Relaxed point defects in Sc2GeO5 (C2/c)

Each is one defect in a periodic cell, named by the atoms that it adds and removes. Nearby atoms may have rearranged, and its site needn't be the most stable one. Unless it was free, the lattice is the bulk crystal's, which may come from another functional.

Sc in place of one Ge atom (Ge11O60Sc25, charge -1), loosely relaxed in r2SCAN:
96
Lattice="0 10.4912 0 -0.6478 0 10.6346 10.918 0 0.0022" pbc="T T T"
Ge 7.258 1.11 0.456
O 5.762 2.03 0.505
Ge 1.749 6.417 0.532
Sc 9.106 6.787 0.629
O 0.249 7.337 0.602
Sc 10.759 1.459 0.743
Sc 3.72 1.551 0.674
Sc 5.26 6.694 0.7
O 7.153 7.354 0.692
O 1.777 2.144 0.807
O 3.261 7.17 1.02
O 8.709 1.87 1.089
O 0.036 10.027 1.115
O 5.512 4.725 1.209
O 8.898 4.745 1.161
O 3.493 10.006 1.236
O 7.056 10.005 1.183
O 1.61 4.808 1.258
O 9.053 7.83 2.345
O 3.811 2.804 2.356
Sc 1.758 3.306 2.633
Sc 7.182 8.503 2.575
O 10.755 2.512 2.66
Sc 8.833 3.307 2.684
Ge 5.296 3.72 2.658
O 5.296 7.621 2.658
Sc 3.41 8.503 2.742
Sc 10.755 8.78 2.661
O 6.78 2.805 2.961
O 1.539 7.828 2.97
O 5.078 4.725 4.108
O 8.984 4.808 4.06
O 3.534 10.005 4.134
O 7.098 10.006 4.08
O 1.883 1.87 4.229
O 1.693 4.745 4.156
O 10.558 10.028 4.203
O 7.33 7.168 4.295
O 8.815 2.144 4.511
Sc -0.168 1.459 4.575
Sc 6.872 1.552 4.643
Sc 5.33 6.694 4.616
O 3.438 7.354 4.625
Sc 1.485 6.787 4.688
O 10.342 7.339 4.713
O 4.829 2.029 4.813
Ge 8.843 6.417 4.784
Ge 3.333 1.11 4.861
O -0.039 3.222 5.839
Ge 1.462 4.123 5.825
Ge 6.956 9.365 5.752
Sc 8.853 3.728 5.945
O 5.458 8.46 5.856
Sc 3.421 8.937 6.016
Sc 10.464 9.08 6.044
O 6.897 3.138 6.099
Sc 4.961 3.756 6.062
O 1.464 8.378 6.134
O 2.927 3.366 6.435
O 8.423 8.654 6.406
O 3.149 0.495 6.54
O 6.767 0.472 6.504
O 8.666 5.773 6.461
O -0.235 0.557 6.567
O 1.266 5.704 6.582
O 5.209 5.725 6.55
O 8.938 2.501 7.653
O 3.482 7.665 7.679
Sc 6.909 1.946 7.906
Ge 10.43 1.596 7.977
Sc 3.035 1.945 8.046
O 4.972 2.747 7.976
Ge 4.972 6.758 7.976
Sc 1.412 7.203 7.956
Sc 8.531 7.203 7.995
O 10.431 8.012 7.977
O 1.005 2.501 8.3
O 6.462 7.666 8.272
O 3.178 0.472 9.448
O 6.794 0.495 9.411
O 10.177 0.557 9.385
O 4.736 5.725 9.401
O 8.675 5.704 9.369
O 7.017 3.364 9.518
O 1.279 5.773 9.49
O 1.52 8.656 9.544
O 8.479 8.377 9.816
O 3.046 3.137 9.852
Sc 4.983 3.756 9.889
Sc 6.522 8.938 9.935
Sc -0.521 9.079 9.908
Sc 1.091 3.728 10.007
O 9.983 3.223 10.114
Ge 8.482 4.122 10.127
O 4.485 8.46 10.094
Ge 2.987 9.364 10.199

Ge in place of one O atom (Ge13O59Sc24, charge +2), loosely relaxed in r2SCAN:
96
Lattice="0 10.4912 0 -0.6478 0 10.6346 10.918 0 0.0022" pbc="T T T"
Ge 1.774 6.347 0.447
Ge 7.258 1.12 0.477
O 5.771 2.046 0.526
O 0.295 7.271 0.51
Sc 3.753 1.528 0.687
Sc 5.301 6.698 0.74
Sc 9.167 6.783 0.657
Sc 10.741 1.425 0.765
O 1.768 2.068 0.825
O 7.231 7.36 0.785
O 3.244 7.088 1.041
O 8.716 1.874 1.106
O 5.526 4.723 1.209
O 1.619 4.751 1.178
O 8.922 4.754 1.189
O 0.064 9.932 1.219
O 3.486 9.99 1.219
O 7.071 10.015 1.214
O 3.805 2.806 2.357
O 9.275 7.978 2.36
Sc 1.779 3.312 2.634
Sc 7.228 8.533 2.607
Ge -0.139 8.868 2.632
O -0.161 2.456 2.664
Sc 8.835 3.308 2.696
Ge 5.302 3.717 2.655
O 5.304 7.702 2.653
Sc 3.376 8.516 2.697
O 6.802 2.818 2.986
O 1.343 7.962 2.969
O 5.06 4.731 4.092
O 9.049 4.756 4.14
O 10.546 9.909 4.07
O 3.503 10.021 4.081
O 7.171 10.009 4.102
O 1.631 4.734 4.163
O 7.376 7.107 4.24
O 1.847 1.873 4.252
Sc -0.176 1.341 4.475
O 3.384 7.346 4.532
Sc 6.851 1.538 4.637
O 8.872 2.136 4.567
Sc 5.323 6.697 4.564
Sc 1.452 6.733 4.67
Ge 3.334 1.116 4.844
O 4.825 2.035 4.79
Ge 8.849 6.371 4.83
O 10.344 7.28 4.824
Ge 1.245 3.803 5.711
O 5.477 8.448 5.786
Ge 6.962 9.375 5.769
Sc 3.463 8.954 5.937
Sc 8.725 3.66 5.958
Sc 4.881 3.786 6.036
O 6.859 3.134 6.094
O 1.487 8.377 6.131
Sc 10.462 8.999 6.059
O 2.873 3.393 6.402
O 8.421 8.642 6.433
O -0.229 0.536 6.486
O 3.161 0.483 6.512
O 6.738 0.474 6.508
O 5.234 5.747 6.53
O 8.715 5.75 6.54
O 1.136 5.69 6.648
O 8.97 2.437 7.603
O 3.563 7.727 7.647
Ge -0.203 5.084 7.827
Sc 6.863 1.929 7.926
Sc 1.589 7.369 7.931
Ge 10.421 1.486 7.975
Sc 3.051 1.952 8.002
O 4.96 2.763 7.964
Ge 5.002 6.747 7.972
Sc 8.447 7.256 8.037
O -0.455 7.893 7.973
O 0.967 2.457 8.26
O 6.456 7.699 8.29
O 1.214 5.719 9.338
O 3.207 0.479 9.434
O 6.801 0.492 9.438
O 10.206 0.472 9.404
O 4.725 5.745 9.407
O 8.733 5.689 9.396
O 7.018 3.378 9.507
O 1.57 8.638 9.555
O 8.503 8.365 9.831
O 3.041 3.105 9.851
Sc 4.972 3.766 9.89
Sc -0.484 8.993 9.904
Sc 6.532 8.949 9.987
O 9.958 3.155 10.144
Sc 1.102 3.569 10.063
O 4.515 8.441 10.133
Ge 8.473 4.095 10.169
Ge 3.043 9.384 10.181

Ge in place of one O atom (Ge13O59Sc24, charge +4), loosely relaxed in r2SCAN:
96
Lattice="0 10.4912 0 -0.6478 0 10.6346 10.918 0 0.0022" pbc="T T T"
Ge 7.27 1.16 0.387
O 5.748 2.03 0.403
Ge 1.875 6.438 0.522
O 0.371 7.34 0.573
Sc 3.711 1.531 0.663
Sc 9.266 6.798 0.695
Sc 10.721 1.51 0.823
O 1.735 2.136 0.804
Sc 5.373 6.742 0.772
O 7.313 7.391 0.813
O 8.69 2.014 0.992
O 0.097 10.027 1.145
O 5.499 4.737 1.217
O 8.985 4.762 1.221
O 3.349 7.14 1.153
O 3.522 10.015 1.209
O 7.173 10.071 1.156
O 1.63 4.819 1.259
O 3.806 2.786 2.364
O 9.341 8.07 2.375
O 10.712 2.477 2.649
Sc 1.779 3.295 2.637
Sc 7.317 8.633 2.561
Ge -0.062 8.975 2.592
Sc 8.768 3.345 2.694
Ge 5.268 3.743 2.664
O 5.439 7.743 2.716
Sc 3.468 8.586 2.731
O 6.749 2.799 2.957
O 1.414 8.073 2.977
O 1.596 4.712 4.143
O 5.085 4.765 4.107
O 8.851 4.849 4.102
O 10.621 9.992 4.056
O 3.573 10.051 4.13
O 7.189 10.11 4.112
O 1.837 1.905 4.267
Sc -0.202 1.463 4.501
O 8.81 2.197 4.53
O 3.47 7.377 4.539
Sc 6.841 1.612 4.632
Sc 1.529 6.777 4.63
Sc 5.361 6.752 4.603
O 7.485 7.506 4.564
O 10.38 7.285 4.832
Ge 3.308 1.135 4.859
O 4.822 2.034 4.909
Ge 8.868 6.418 4.885
Ge 7.072 9.238 5.65
Ge 1.443 4.124 5.822
O 5.508 8.536 5.893
Sc 8.796 3.727 5.959
Sc 4.899 3.841 6.041
Sc -0.246 8.944 5.985
Sc 3.49 8.97 6.013
O -0.036 3.146 6.057
O 6.861 3.166 6.141
O 1.575 8.341 6.105
O 3.073 0.49 6.526
O 10.385 0.5 6.501
O 2.86 3.345 6.5
O 1.31 5.727 6.526
O 5.236 5.78 6.54
O 8.668 5.757 6.537
O 7.149 0.453 6.616
O 8.557 8.985 6.717
Ge 8.791 0.248 7.469
O 8.932 2.214 7.593
O 3.574 7.723 7.692
Ge -0.13 1.883 7.891
Sc 3.133 1.896 8.032
Sc 6.767 2.148 7.976
O 4.915 2.82 7.989
Ge 5.05 6.79 7.996
Sc 1.555 7.153 7.96
O -0.377 7.977 7.953
Sc 8.627 7.101 8.115
O 6.578 7.648 8.283
O 9.829 0.287 8.967
O 6.891 0.524 9.331
O 3.179 0.454 9.423
O 4.769 5.792 9.441
O 6.991 3.492 9.495
O 8.821 5.674 9.479
O 1.387 5.753 9.5
O 1.625 8.577 9.579
O 2.928 3.101 9.764
O 8.587 8.34 9.84
Sc 4.89 3.839 9.921
Sc -0.4 8.976 9.866
O 9.981 3.134 10.015
Sc 6.622 8.909 9.965
Sc 1.065 3.792 10.118
O 4.597 8.471 10.148
Ge 8.492 4.095 10.205
Ge 3.081 9.347 10.185

Ge in place of one O atom (Ge13O59Sc24, charge +6), loosely relaxed in r2SCAN:
96
Lattice="0 10.4912 0 -0.6478 0 10.6346 10.918 0 0.0022" pbc="T T T"
Ge 7.283 1.177 0.474
O 5.768 2.068 0.49
Ge 1.712 6.467 0.546
O 0.243 7.388 0.476
Sc 9.16 6.809 0.649
Sc 3.753 1.52 0.699
Sc 10.828 1.487 0.71
Sc 5.309 6.711 0.744
O 7.245 7.378 0.76
O 8.773 2.094 0.854
O 1.792 2.174 0.893
O 3.242 7.202 0.93
O 9.054 4.778 1.088
O 0.036 9.98 1.109
O 5.475 4.722 1.2
O 3.392 10.01 1.216
O 1.651 4.873 1.319
O 7.19 10.086 1.253
O 9.289 7.982 2.315
O 3.79 2.791 2.39
Ge -0.113 8.873 2.513
O -0.154 2.417 2.646
O 5.328 7.715 2.645
Sc 7.26 8.546 2.615
Sc 1.778 3.305 2.724
Sc 8.838 3.308 2.677
Ge 5.297 3.709 2.651
Sc 3.409 8.547 2.679
O 1.351 7.909 2.842
O 6.811 2.801 2.935
O 10.635 9.858 3.997
O 5.049 4.712 4.097
O 7.208 9.998 4.09
O 3.388 10.057 4.06
O 9.06 4.675 4.187
O 7.415 7.056 4.295
O 1.468 4.682 4.375
Sc -0.198 1.303 4.458
O 1.805 2.055 4.492
O 8.861 2.077 4.526
Sc 5.336 6.685 4.537
O 3.38 7.338 4.482
Sc 6.82 1.526 4.609
Sc 1.461 6.754 4.552
O 10.365 7.2 4.746
O 4.785 2.042 4.835
Ge 8.887 6.292 4.831
Ge 3.293 1.13 4.868
O 5.464 8.444 5.742
Ge 6.949 9.37 5.74
Sc 3.455 8.938 5.892
Sc 10.467 8.89 5.905
Sc 8.771 3.546 5.963
Sc 4.951 3.79 6.04
Ge 1.404 3.878 5.952
O 6.871 3.116 6.06
O 1.471 8.217 6.124
O -0.306 0.343 6.413
O 8.424 8.621 6.416
O 3.127 0.446 6.52
O 6.718 0.452 6.489
O -0.005 2.909 6.511
O 5.29 5.749 6.528
O 8.967 5.685 6.649
O 2.904 3.437 6.69
O 0.875 5.453 6.881
O 3.585 7.733 7.612
Ge 10.266 1.434 7.725
O 8.799 2.348 7.695
Sc 6.823 1.875 7.92
O -0.478 7.591 7.95
Sc 3.285 1.818 8.05
O 5.005 2.753 7.987
Ge 10.408 5.76 8.021
Ge 4.976 6.714 7.967
Sc 1.719 7.312 7.951
Sc 8.225 7.35 7.975
O 6.358 7.747 8.316
O -0.34 0.614 9.245
O 9.03 5.549 9.198
O 7.014 3.538 9.404
O 0.974 5.759 9.398
O 4.635 5.754 9.405
O 3.223 0.439 9.475
O 6.809 0.505 9.451
O 1.536 8.649 9.46
O 8.5 8.366 9.72
O 2.959 3.065 9.753
O 10.13 3.183 9.947
Sc 4.971 3.798 9.893
Sc -0.488 9.069 9.851
Sc 6.494 9.002 10.024
Sc 1.168 3.75 10.239
Ge 8.533 3.937 10.153
O 4.508 8.468 10.168
Ge 2.996 9.342 10.211

Ge in place of one O atom (Ge13O59Sc24, charge -2), loosely relaxed in r2SCAN:
96
Lattice="0 10.4912 0 -0.6478 0 10.6346 10.918 0 0.0022" pbc="T T T"
Ge 7.232 1.105 0.464
O 5.749 2.041 0.49
Ge 1.813 6.496 0.645
O 0.283 7.35 0.564
Sc 10.763 1.448 0.717
Sc 3.709 1.593 0.699
Sc 9.174 6.763 0.656
Sc 5.295 6.745 0.755
O 7.232 7.359 0.797
O 1.77 2.134 0.856
O 8.695 1.873 1.032
O 5.538 4.76 1.209
O 8.842 4.751 1.225
O 3.311 7.207 1.207
O 0.047 9.95 1.203
O 7.096 10.009 1.232
O 3.503 10.057 1.219
O 1.539 4.927 1.437
O 3.77 2.915 2.32
O 9.287 7.953 2.363
O 10.714 2.411 2.575
Ge 5.308 3.723 2.645
Sc 7.275 8.528 2.633
Ge -0.127 8.869 2.601
Sc 8.812 3.245 2.724
O 5.352 7.756 2.687
Sc 1.691 3.299 2.76
Sc 3.437 8.642 2.787
O 6.764 2.754 2.911
O 1.388 8.016 2.955
O 1.86 1.645 4.042
O 8.829 4.712 4.105
O 5.144 4.76 4.075
O 10.479 9.826 4.058
O 7.143 9.948 4.135
O 1.776 4.726 4.236
O 3.622 10.073 4.206
O 7.377 7.147 4.278
O 8.77 1.989 4.443
Sc -0.194 1.351 4.467
O 3.427 7.41 4.522
Sc 6.846 1.502 4.641
Sc 5.328 6.722 4.579
O 4.869 2.029 4.668
Sc 1.515 6.739 4.698
Ge 3.319 1.225 4.941
Ge 8.797 6.286 4.874
O 10.344 7.127 4.867
O -0.082 3.2 5.2
Ge 6.938 9.32 5.804
Ge 1.444 4.025 5.934
O 5.46 8.379 5.876
Sc 8.957 3.563 6.022
Sc 5.002 3.759 5.983
Sc 3.427 8.983 6.005
Sc 10.46 8.953 6.027
O 3.04 3.055 6.056
O 6.886 3.079 6.077
O 1.484 8.4 6.125
O -0.244 0.422 6.438
O 6.546 0.403 6.501
O 5.168 5.734 6.536
O 8.568 5.669 6.54
O 1.733 5.81 6.515
O 8.406 8.624 6.475
O 3.156 0.499 6.59
O 8.733 2.035 7.507
O 3.544 7.772 7.729
Ge 10.433 1.507 7.88
Sc 6.807 1.87 7.888
Ge 0.387 3.675 7.925
Sc 3.006 2.067 8.011
O 4.9 2.842 7.968
Ge 4.985 6.771 7.962
Sc 8.539 7.125 8.029
Sc 1.519 7.172 7.965
O -0.45 7.93 7.984
O 6.486 7.646 8.308
O 6.728 0.444 9.431
O 3.152 0.549 9.424
O 10.238 0.484 9.377
O 4.759 5.778 9.426
O 7.012 3.354 9.493
O 8.655 5.681 9.462
O 1.502 5.877 9.642
O 1.569 8.676 9.565
O 8.51 8.346 9.834
O 3.038 3.153 9.884
Sc 4.979 3.797 9.888
Sc -0.479 9.022 9.851
Sc 6.561 8.913 9.974
Ge 8.45 4.081 10.209
O 4.518 8.507 10.168
Ge 3.026 9.438 10.169
O 9.971 3.227 10.307
Sc 1.162 3.845 10.284

Ge in place of one O atom (Ge13O59Sc24, charge -4), loosely relaxed in r2SCAN:
96
Lattice="0 10.4912 0 -0.6478 0 10.6346 10.918 0 0.0022" pbc="T T T"
Ge 7.23 1.06 0.443
O 5.738 1.979 0.489
Ge 1.835 6.61 0.562
O 0.2 7.28 0.607
Sc 3.687 1.518 0.671
Sc 10.774 1.457 0.706
Sc 5.289 6.688 0.719
Sc 9.139 6.739 0.66
O 1.762 2.151 0.837
O 7.215 7.339 0.811
O 8.692 1.83 1.032
O 3.564 10.002 1.081
O 5.59 4.708 1.23
O 8.827 4.719 1.206
O -0.034 9.962 1.208
O 7.1 9.978 1.221
O 1.524 4.979 1.365
O 3.348 7.032 1.354
O 3.753 2.9 2.297
O 9.262 7.933 2.378
O 10.712 2.453 2.558
Sc 7.248 8.519 2.625
Ge 10.756 8.867 2.604
Sc 8.797 3.23 2.704
Sc 1.687 3.375 2.698
Ge 5.293 3.688 2.654
O 5.364 7.777 2.701
Sc 3.475 8.67 2.714
O 6.768 2.732 2.913
O 1.389 8.086 2.925
O 1.867 1.714 3.997
O 5.121 4.761 4.048
O 10.441 9.852 4.045
O 8.829 4.709 4.09
O 7.145 9.952 4.137
O 1.719 4.777 4.197
O 3.597 10.102 4.186
O 7.364 7.157 4.307
O 8.792 1.986 4.428
Sc -0.162 1.377 4.452
O 3.432 7.446 4.523
Sc 6.866 1.5 4.64
O 4.891 2.062 4.623
Sc 5.305 6.721 4.621
Sc 1.534 6.796 4.656
O 10.327 7.141 4.836
Ge 3.334 1.273 4.863
Ge 8.79 6.285 4.867
O -0.059 3.195 5.229
Ge 6.914 9.312 5.802
Ge 1.471 4.121 5.922
O 5.404 8.438 5.872
O 3.059 3.18 6.033
Sc 8.976 3.561 6.016
Sc 5.052 3.794 5.979
O 1.444 8.416 5.993
Sc 10.446 8.964 6.009
O 6.926 3.055 6.071
Sc 3.378 9.07 6.074
O -0.207 0.435 6.417
O 6.546 0.406 6.492
O 3.147 0.627 6.52
O 5.398 5.68 6.474
O 8.615 5.664 6.537
O 1.785 5.901 6.511
O 8.395 8.637 6.469
O 8.756 2.006 7.501
Ge -0.455 1.507 7.866
Sc 6.817 1.857 7.88
Ge 0.372 3.73 7.93
Ge 4.806 6.764 7.915
Sc 3.01 2.136 7.984
O 4.926 2.827 7.954
Sc 8.47 7.134 8.025
Sc 1.552 7.32 7.984
O -0.434 7.992 7.988
O 2.87 8.897 8.07
O 6.484 7.602 8.289
O 6.708 0.403 9.405
O 10.291 0.478 9.366
O 2.982 0.639 9.407
O 8.642 5.668 9.448
O 7.037 3.289 9.496
O 4.923 5.707 9.493
O 1.543 5.897 9.594
O 8.478 8.321 9.843
O 3.048 3.188 9.87
Sc 5.003 3.78 9.909
Sc 6.494 8.838 9.931
Sc -0.54 9.004 9.893
Ge 2.974 9.389 9.864
O 1.432 8.451 10.042
Ge 8.453 4.069 10.186
O 4.481 8.457 10.165
O 9.967 3.211 10.279
Sc 1.192 3.884 10.281

Ge in place of one O atom (Ge13O59Sc24, charge +3, atomic moments summing to 0.8 μB), loosely relaxed in r2SCAN:
96
Lattice="0 10.4912 0 -0.6478 0 10.6346 10.918 0 0.0022" pbc="T T T"
Ge 7.26 1.17 0.423
O 5.744 2.049 0.423
Ge 1.865 6.433 0.506
O 0.364 7.336 0.563
Sc 3.709 1.542 0.652
Sc 10.734 1.485 0.741
Sc 9.255 6.822 0.685
O 1.742 2.144 0.786
Sc 5.362 6.739 0.758
O 7.301 7.397 0.795
O 8.706 1.997 0.996
O 3.335 7.141 1.135
O 5.504 4.737 1.207
O 1.641 4.818 1.245
O 8.962 4.782 1.22
O 0.102 10.023 1.204
O 3.512 10.021 1.2
O 7.141 10.072 1.168
O 3.813 2.789 2.351
O 9.327 8.082 2.371
Sc 1.772 3.29 2.628
Sc 7.293 8.61 2.566
Ge -0.086 8.983 2.641
O 10.732 2.469 2.659
Sc 8.805 3.335 2.696
Ge 5.287 3.729 2.652
O 5.404 7.735 2.686
Sc 3.451 8.576 2.719
O 6.771 2.793 2.947
O 1.397 8.076 2.984
O 1.647 4.727 4.129
O 5.102 4.754 4.094
O 8.902 4.813 4.12
O 3.58 10.042 4.116
O 10.602 9.997 4.105
O 7.14 10.087 4.071
O 1.86 1.893 4.248
Sc -0.189 1.482 4.527
O 8.82 2.172 4.533
O 3.452 7.373 4.525
O 7.443 7.404 4.455
Sc 6.863 1.595 4.639
Sc 5.357 6.741 4.581
Sc 1.507 6.781 4.633
Ge 3.328 1.13 4.844
O 10.365 7.273 4.812
O 4.834 2.04 4.88
Ge 8.85 6.4 4.877
Ge 7.036 9.276 5.648
Ge 1.455 4.126 5.801
O 5.494 8.505 5.864
O -0.019 3.151 5.957
Sc 8.841 3.704 5.982
Sc 4.925 3.831 6.032
Sc -0.3 8.954 5.995
Sc 3.476 8.956 5.992
O 6.886 3.159 6.136
O 1.551 8.343 6.103
O 3.102 0.49 6.513
O 2.879 3.361 6.487
O 1.29 5.721 6.526
O 8.665 5.749 6.54
O 5.233 5.777 6.533
O 8.525 8.811 6.542
O 7.089 0.433 6.566
O 10.395 0.454 6.658
Ge 8.768 0.142 7.684
O 8.956 2.23 7.669
O 3.558 7.717 7.679
Sc 1.528 7.174 7.945
Ge -0.127 1.833 8.019
Sc 3.133 1.907 8.014
Sc 6.806 2.121 7.95
O 4.934 2.802 7.975
Ge 5.039 6.792 7.983
O -0.399 8.031 7.972
Sc 8.604 7.148 8.079
O 6.555 7.668 8.289
O 10.133 0.504 9.276
O 3.187 0.46 9.412
O 6.855 0.543 9.366
O 4.761 5.789 9.426
O 6.993 3.492 9.488
O 8.768 5.722 9.47
O 1.375 5.761 9.479
O 1.625 8.578 9.577
O 2.946 3.107 9.752
O 8.585 8.402 9.833
Sc 4.909 3.833 9.902
Sc -0.383 9.012 9.915
Sc 6.609 8.931 9.966
O 9.987 3.216 10.051
Sc 1.073 3.797 10.093
O 4.585 8.472 10.139
Ge 8.477 4.134 10.194
Ge 3.077 9.357 10.177

Ge in place of one O atom (Ge13O59Sc24, charge +1, atomic moments summing to 0.7 μB), loosely relaxed in r2SCAN:
96
Lattice="0 10.4912 0 -0.6478 0 10.6346 10.918 0 0.0022" pbc="T T T"
Ge 7.256 1.127 0.475
O 5.761 2.043 0.524
Ge 1.821 6.361 0.472
O 0.311 7.261 0.488
Sc 3.73 1.543 0.663
Sc 10.757 1.46 0.748
Sc 5.31 6.701 0.747
Sc 9.178 6.788 0.668
O 1.766 2.11 0.789
O 7.236 7.371 0.804
O 8.719 1.88 1.1
O 3.275 7.1 1.113
O 5.547 4.726 1.21
O 1.597 4.766 1.197
O 8.929 4.754 1.224
O 0.074 9.967 1.237
O 3.482 9.999 1.218
O 7.075 10.027 1.226
O 3.819 2.81 2.337
O 9.285 8 2.367
Sc 1.79 3.315 2.617
Ge 5.314 3.71 2.648
Sc 7.231 8.542 2.615
Ge -0.134 8.9 2.644
O -0.155 2.466 2.658
Sc 8.847 3.294 2.707
O 5.319 7.711 2.67
Sc 3.391 8.525 2.715
O 6.808 2.805 2.986
O 1.345 7.987 2.971
O 1.643 4.724 4.127
O 5.072 4.721 4.089
O 10.542 9.933 4.079
O 3.561 9.989 4.117
O 7.147 10 4.116
O 1.885 1.789 4.155
O 9.062 4.745 4.154
O 7.37 7.083 4.224
Sc -0.131 1.37 4.478
O 3.383 7.325 4.531
Sc 6.857 1.534 4.647
O 8.882 2.113 4.56
Sc 5.319 6.686 4.57
Sc 1.447 6.715 4.651
Ge 3.349 1.095 4.848
O 4.835 2.023 4.792
Ge 8.851 6.371 4.812
O 10.339 7.283 4.824
Ge 1.226 3.813 5.704
O 5.461 8.421 5.812
Ge 6.94 9.358 5.782
Sc 8.775 3.618 5.963
Sc 4.889 3.772 6.04
Sc 3.43 8.914 5.967
O 6.871 3.122 6.101
O 1.471 8.326 6.125
Sc 10.472 9.026 6.064
O 2.877 3.36 6.367
O 8.414 8.627 6.408
O 3.15 0.464 6.515
O 6.709 0.456 6.516
O -0.196 0.551 6.483
O 5.244 5.736 6.538
O 8.71 5.77 6.539
O 1.117 5.615 6.552
O 8.929 2.345 7.604
Ge -0.457 5.122 7.608
O 3.514 7.66 7.657
Sc 6.86 1.915 7.926
Ge -0.487 1.488 7.976
Sc 3.034 1.954 7.992
O 4.953 2.763 7.961
Ge 5.007 6.754 7.974
Sc 1.495 7.262 7.956
O -0.463 8.11 7.987
Sc 8.488 7.3 8.073
O 0.971 2.459 8.256
O 6.46 7.725 8.286
O 3.2 0.473 9.423
O 6.79 0.481 9.441
O 10.224 0.498 9.425
O 1.431 5.729 9.435
O 4.786 5.75 9.42
O 8.545 5.714 9.431
O 7.006 3.331 9.538
O 1.58 8.61 9.566
O 3.038 3.111 9.834
Sc 4.966 3.765 9.881
O 8.511 8.388 9.863
Sc -0.461 9.024 9.924
Sc 1.096 3.661 10.004
Sc 6.534 8.948 10
O 9.946 3.202 10.122
O 4.517 8.443 10.137
Ge 8.438 4.105 10.191
Ge 3.038 9.38 10.181

Ge in place of one O atom (Ge13O59Sc24, charge +5, atomic moments summing to 0.7 μB), loosely relaxed in r2SCAN:
96
Lattice="0 10.4912 0 -0.6478 0 10.6346 10.918 0 0.0022" pbc="T T T"
Ge 7.358 1.147 0.297
O 5.812 1.977 0.305
Ge 1.881 6.456 0.558
O 0.371 7.346 0.582
Sc 3.748 1.527 0.669
Sc 9.284 6.765 0.684
Sc 10.777 1.473 0.835
O 1.753 2.151 0.816
Sc 5.373 6.739 0.774
O 7.327 7.364 0.808
O 8.764 2.062 0.862
O 7.281 10.077 1.097
O 5.517 4.724 1.2
O 9.145 4.695 1.157
O 3.359 7.16 1.164
O 0.102 10.016 1.179
O 3.541 10.026 1.223
O 1.652 4.836 1.307
O 3.818 2.788 2.355
O 9.345 8.036 2.383
Sc 7.326 8.637 2.543
Ge -0.072 8.955 2.626
O 10.718 2.428 2.658
Sc 1.778 3.286 2.676
Sc 8.799 3.34 2.671
Ge 5.283 3.743 2.654
O 5.445 7.755 2.71
Sc 3.467 8.588 2.743
O 6.773 2.797 2.916
O 1.409 8.061 2.993
O 5.081 4.774 4.083
O 8.858 4.864 4.066
O 10.602 9.987 4.085
O 3.559 10.05 4.135
O 7.191 10.116 4.085
O 1.468 4.672 4.212
O 1.811 1.903 4.312
Sc -0.222 1.432 4.535
O 8.818 2.224 4.533
O 3.461 7.37 4.543
O 7.487 7.527 4.549
Sc 6.83 1.617 4.6
Sc 5.361 6.762 4.595
Sc 1.514 6.782 4.66
Ge 3.302 1.132 4.864
O 4.807 2.047 4.886
Ge 8.87 6.436 4.855
O 10.376 7.313 4.862
Ge 7.059 9.247 5.627
Sc 8.736 3.755 5.939
Ge 1.407 4.134 5.91
O 5.506 8.53 5.886
Sc 4.853 3.865 6.005
Sc -0.262 8.962 6.039
Sc 3.489 8.965 6.017
O 6.82 3.191 6.098
O 1.566 8.359 6.121
O -0.061 3.141 6.3
O 3.101 0.491 6.535
O 2.833 3.343 6.533
O 5.215 5.784 6.526
O 8.648 5.768 6.504
O 7.096 0.463 6.567
O 10.283 0.517 6.58
O 1.305 5.75 6.571
O 8.507 8.988 6.767
Ge 8.658 0.21 7.567
O 8.786 2.233 7.591
O 3.577 7.734 7.704
Sc 6.699 2.156 7.906
Ge -0.38 1.934 7.974
Sc 3.165 1.88 8.031
O 4.89 2.861 7.967
Ge 5.042 6.779 7.989
Sc 1.564 7.182 7.986
O -0.381 8.005 7.972
Sc 8.63 7.081 8.105
O 6.583 7.611 8.287
O 9.839 0.378 9.024
O 7.016 0.475 9.219
O 3.177 0.451 9.429
O 7.01 3.487 9.441
O 8.861 5.642 9.447
O 4.759 5.792 9.439
O 1.41 5.777 9.535
O 1.624 8.592 9.603
O 2.943 3.096 9.764
O 10.087 3.08 9.78
O 8.602 8.325 9.834
Sc 4.92 3.847 9.91
Sc -0.393 8.968 9.89
Sc 6.631 8.857 9.957
Ge 8.541 4.04 10.128
Sc 1.138 3.838 10.168
O 4.607 8.478 10.165
Ge 3.089 9.349 10.204
